Relaxed structures from a DFT study of RuCp2 adsorbed on Al-terminated RuAl(100) precovered with 22.3 Ru per nm²

They can include metastable forms and reference structures, such as a clean host or a free molecule. Learned potentials proposed many of the starting structures, and made any amorphous part.

A slab (Al72C10H10Ru91, net moment 0.5 μB), relaxed in rev-vdW-DF2 with the first 72 atoms held:
183
Lattice="12.6974 0 0 0 12.6974 0 0 0 30" pbc="T T F"
Al 0 0 6
Al 4.233 0 6
Al 8.465 0 6
Al 2.116 2.116 6
Al 6.349 2.116 6
Al 10.581 2.116 6
Al 0 4.233 6
Al 4.233 4.233 6
Al 8.465 4.233 6
Al 2.116 6.349 6
Al 6.349 6.349 6
Al 10.581 6.349 6
Al 0 8.465 6
Al 4.233 8.465 6
Al 8.465 8.465 6
Al 2.116 10.581 6
Al 6.349 10.581 6
Al 10.581 10.581 6
Ru 2.116 0 7.496
Ru 6.349 0 7.496
Ru 10.581 0 7.496
Ru 0 2.116 7.496
Ru 4.233 2.116 7.496
Ru 8.465 2.116 7.496
Ru 2.116 4.233 7.496
Ru 6.349 4.233 7.496
Ru 10.581 4.233 7.496
Ru 0 6.349 7.496
Ru 4.233 6.349 7.496
Ru 8.465 6.349 7.496
Ru 2.116 8.465 7.496
Ru 6.349 8.465 7.496
Ru 10.581 8.465 7.496
Ru 0 10.581 7.496
Ru 4.233 10.581 7.496
Ru 8.465 10.581 7.496
Al 0 0 8.993
Al 4.233 0 8.993
Al 8.465 0 8.993
Al 2.116 2.116 8.993
Al 6.349 2.116 8.993
Al 10.581 2.116 8.993
Al 0 4.233 8.993
Al 4.233 4.233 8.993
Al 8.465 4.233 8.993
Al 2.116 6.349 8.993
Al 6.349 6.349 8.993
Al 10.581 6.349 8.993
Al 0 8.465 8.993
Al 4.233 8.465 8.993
Al 8.465 8.465 8.993
Al 2.116 10.581 8.993
Al 6.349 10.581 8.993
Al 10.581 10.581 8.993
Ru 2.116 0 10.489
Ru 6.349 0 10.489
Ru 10.581 0 10.489
Ru 0 2.116 10.489
Ru 4.233 2.116 10.489
Ru 8.465 2.116 10.489
Ru 2.116 4.233 10.489
Ru 6.349 4.233 10.489
Ru 10.581 4.233 10.489
Ru 0 6.349 10.489
Ru 4.233 6.349 10.489
Ru 8.465 6.349 10.489
Ru 2.116 8.465 10.489
Ru 6.349 8.465 10.489
Ru 10.581 8.465 10.489
Ru 0 10.581 10.489
Ru 4.233 10.581 10.489
Ru 8.465 10.581 10.489
Al 6.372 2.142 11.946
Al 10.556 6.329 11.949
Al 8.497 12.675 11.949
Al 4.218 0.018 11.952
Al 2.127 2.123 11.966
Al 10.624 2.078 11.96
Al 0.019 4.208 11.952
Al 8.464 4.232 11.957
Al 4.25 4.269 11.97
Al 2.13 6.366 11.958
Al 6.341 6.355 11.982
Al 8.429 8.444 11.969
Al 4.222 8.474 11.969
Al 12.679 8.48 11.957
Al 2.092 10.606 11.971
Al 6.334 10.56 11.952
Al 10.577 10.572 11.969
Al 0.003 12.695 11.984
Ru 6.374 0.004 13.403
Ru 8.54 2.085 13.445
Ru 10.606 4.174 13.438
Ru 12.679 6.332 13.421
Ru 2.109 0.029 13.528
Ru 0.047 2.097 13.534
Ru 4.277 2.173 13.457
Ru 2.137 4.263 13.478
Ru 6.383 4.255 13.523
Ru 8.437 6.319 13.525
Ru 4.234 6.395 13.533
Ru 10.521 8.418 13.463
Ru 2.078 8.514 13.48
Ru 6.303 8.461 13.534
Ru 8.436 10.547 13.476
Ru 4.189 10.617 13.477
Ru 12.674 10.592 13.531
Ru 10.607 12.657 13.537
Al 4.285 0.077 14.797
Al 6.461 2.073 14.791
Al 10.582 6.245 14.829
Al 2.066 6.411 14.824
Al 12.609 8.429 14.816
Al 6.295 10.631 14.822
Al 2.234 2.204 14.886
Al 8.579 4.135 14.874
Al 12.684 4.23 14.864
Al 4.258 4.302 14.92
Al 8.392 8.417 14.936
Al 4.123 8.578 14.915
Al 10.501 10.468 14.878
Al 8.468 12.684 14.854
Al 10.669 2.057 14.953
Al 6.323 6.371 15.002
Al 2.075 10.633 14.961
Al 0.021 12.689 15.008
Ru 12.638 6.325 16.446
Ru 6.395 0.039 16.469
Ru 4.532 2.098 16.487
Ru 6.564 4.011 16.456
Ru 2.053 4.451 16.49
Ru 10.55 8.219 16.51
Ru 1.807 8.395 16.538
Ru 8.261 10.604 16.502
Ru 2.422 0.306 16.625
Ru 8.63 2.016 16.586
Ru 0.303 2.308 16.607
Ru 10.651 4.137 16.605
Ru 8.648 6.097 16.558
Ru 3.958 6.639 16.622
Ru 6.059 8.736 16.623
Ru 12.391 10.3 16.632
Ru 4.335 10.91 16.557
Ru 10.408 12.37 16.59
Ru 6.321 6.336 17.534
Ru 1.996 10.727 17.541
Ru 0.077 12.633 17.533
Ru 4.376 4.382 17.572
Ru 8.278 8.316 17.643
Ru 10.923 1.821 17.814
Ru 3.895 8.828 17.912
Ru 2.474 2.423 17.983
Ru 10.264 10.269 18.04
Ru 6.582 2.016 18.147
Ru 0.114 4.404 18.133
Ru 1.821 6.422 18.123
Ru 12.498 8.181 18.145
Ru 6.289 10.821 18.146
Ru 8.375 12.558 18.073
Ru 4.501 0.24 18.162
Ru 8.352 4.179 18.191
Ru 10.733 6.208 18.167
Ru 10.468 3.706 19.402
C 7.725 2.718 19.891
H 6.751 2.107 20.068
C 1.05 6.388 20.096
C 12.582 7.324 20.115
C 0.502 4.997 20.171
C 11.356 6.478 20.212
C 7.728 4.138 20.265
H 9.223 1.097 20.425
C 8.987 2.163 20.424
H 6.821 4.736 20.367
C 11.76 5.074 20.55
H 1.122 4.226 20.645
H 1.936 6.641 20.7
H 10.479 6.915 20.709
H 12.644 8.227 20.743
C 8.927 4.363 21.054
C 9.601 3.126 21.289
H 11.536 4.735 21.578
H 9.146 5.3 21.563
H 10.347 2.919 22.056

A slab (Al72C10H10Ru91, net moment 2.1 μB), relaxed in rev-vdW-DF2 with the first 72 atoms held:
183
Lattice="12.6974 0 0 0 12.6974 0 0 0 30" pbc="T T F"
Al 0 0 6
Al 4.233 0 6
Al 8.465 0 6
Al 2.116 2.116 6
Al 6.349 2.116 6
Al 10.581 2.116 6
Al 0 4.233 6
Al 4.233 4.233 6
Al 8.465 4.233 6
Al 2.116 6.349 6
Al 6.349 6.349 6
Al 10.581 6.349 6
Al 0 8.465 6
Al 4.233 8.465 6
Al 8.465 8.465 6
Al 2.116 10.581 6
Al 6.349 10.581 6
Al 10.581 10.581 6
Ru 2.116 0 7.496
Ru 6.349 0 7.496
Ru 10.581 0 7.496
Ru 0 2.116 7.496
Ru 4.233 2.116 7.496
Ru 8.465 2.116 7.496
Ru 2.116 4.233 7.496
Ru 6.349 4.233 7.496
Ru 10.581 4.233 7.496
Ru 0 6.349 7.496
Ru 4.233 6.349 7.496
Ru 8.465 6.349 7.496
Ru 2.116 8.465 7.496
Ru 6.349 8.465 7.496
Ru 10.581 8.465 7.496
Ru 0 10.581 7.496
Ru 4.233 10.581 7.496
Ru 8.465 10.581 7.496
Al 0 0 8.993
Al 4.233 0 8.993
Al 8.465 0 8.993
Al 2.116 2.116 8.993
Al 6.349 2.116 8.993
Al 10.581 2.116 8.993
Al 0 4.233 8.993
Al 4.233 4.233 8.993
Al 8.465 4.233 8.993
Al 2.116 6.349 8.993
Al 6.349 6.349 8.993
Al 10.581 6.349 8.993
Al 0 8.465 8.993
Al 4.233 8.465 8.993
Al 8.465 8.465 8.993
Al 2.116 10.581 8.993
Al 6.349 10.581 8.993
Al 10.581 10.581 8.993
Ru 2.116 0 10.489
Ru 6.349 0 10.489
Ru 10.581 0 10.489
Ru 0 2.116 10.489
Ru 4.233 2.116 10.489
Ru 8.465 2.116 10.489
Ru 2.116 4.233 10.489
Ru 6.349 4.233 10.489
Ru 10.581 4.233 10.489
Ru 0 6.349 10.489
Ru 4.233 6.349 10.489
Ru 8.465 6.349 10.489
Ru 2.116 8.465 10.489
Ru 6.349 8.465 10.489
Ru 10.581 8.465 10.489
Ru 0 10.581 10.489
Ru 4.233 10.581 10.489
Ru 8.465 10.581 10.489
Al 4.229 0.042 11.939
Al 6.34 2.146 11.949
Al 10.584 2.068 11.932
Al 8.469 12.67 11.947
Al 12.689 12.671 11.948
Al 2.123 2.142 11.952
Al 0.026 4.234 11.954
Al 8.44 4.24 11.953
Al 4.235 4.276 11.981
Al 10.58 6.35 11.968
Al 2.13 6.357 11.985
Al 6.338 6.356 11.984
Al 4.232 8.466 11.968
Al 8.482 8.456 11.987
Al 12.683 8.457 11.985
Al 10.583 10.534 11.98
Al 2.098 10.578 11.955
Al 6.368 10.58 11.955
Ru 2.102 0.025 13.439
Ru 6.35 0.035 13.434
Ru 0.003 2.075 13.447
Ru 8.459 2.087 13.431
Ru 10.581 4.146 13.397
Ru 4.231 10.646 13.417
Ru 4.237 2.188 13.48
Ru 2.135 4.261 13.521
Ru 6.336 4.265 13.53
Ru 0.019 6.343 13.505
Ru 8.449 6.337 13.515
Ru 2.103 8.483 13.514
Ru 6.362 8.481 13.504
Ru 8.483 10.558 13.516
Ru 12.685 10.555 13.519
Ru 10.578 12.631 13.465
Ru 4.235 6.405 13.579
Ru 10.585 8.404 13.601
Al 4.217 0.089 14.818
Al 10.563 2.011 14.841
Al 8.495 4.138 14.825
Al 12.669 4.162 14.812
Al 10.59 6.125 14.794
Al 4.237 8.641 14.826
Al 6.332 10.662 14.834
Al 8.458 0.004 14.868
Al 2.131 2.12 14.859
Al 6.36 2.14 14.87
Al 2.136 10.672 14.851
Al 12.68 12.658 14.89
Al 4.239 4.318 14.987
Al 2.092 6.385 14.972
Al 6.373 6.393 14.981
Al 0.046 8.454 14.979
Al 8.422 8.455 14.967
Al 10.588 10.525 14.983
Ru 6.262 0.103 16.448
Ru 12.689 2.056 16.415
Ru 2.158 0.091 16.505
Ru 8.498 2.039 16.546
Ru 10.579 3.998 16.505
Ru 10.587 7.916 16.473
Ru 4.264 10.81 16.502
Ru 4.203 2.143 16.575
Ru 1.936 4.097 16.554
Ru 6.546 4.107 16.598
Ru 8.635 5.999 16.569
Ru 12.529 5.994 16.593
Ru 4.242 6.857 16.578
Ru 2.291 8.819 16.607
Ru 6.177 8.809 16.603
Ru 0.167 10.731 16.643
Ru 8.31 10.755 16.573
Ru 10.508 12.653 16.566
Ru 4.231 4.515 17.554
Ru 2.056 6.464 17.581
Ru 6.431 6.46 17.599
Ru 0.043 8.333 17.569
Ru 8.429 8.351 17.558
Ru 10.574 10.179 17.642
Ru 4.255 0.128 18.077
Ru 8.262 0.074 18.141
Ru 0.053 0.155 18.124
Ru 10.719 1.999 18.115
Ru 1.982 2.109 18.081
Ru 6.378 2.077 18.051
Ru 12.593 3.888 18.11
Ru 8.603 4.005 18.14
Ru 2.29 10.835 18.129
Ru 10.545 5.905 18.174
Ru 4.213 8.943 18.2
Ru 6.267 10.933 18.165
Ru 10.461 11.94 19.094
C 0.952 0.941 20.133
C 11.545 2.077 20.122
C 1.24 2.374 20.089
C 12.636 3.104 20.092
C 12.209 0.745 20.188
C 6.568 11.573 20.197
C 7.761 12.461 20.241
C 7.054 10.212 20.325
H 1.664 0.213 20.52
H 6.441 9.324 20.475
H 2.108 2.782 20.62
C 8.444 10.241 20.554
C 8.927 11.6 20.601
H 5.597 11.897 20.588
H 7.667 0.759 20.692
H 12.531 3.991 20.735
H 10.677 2.265 20.768
H 9.049 9.36 20.774
H 11.82 12.633 20.84
H 9.582 11.877 21.447
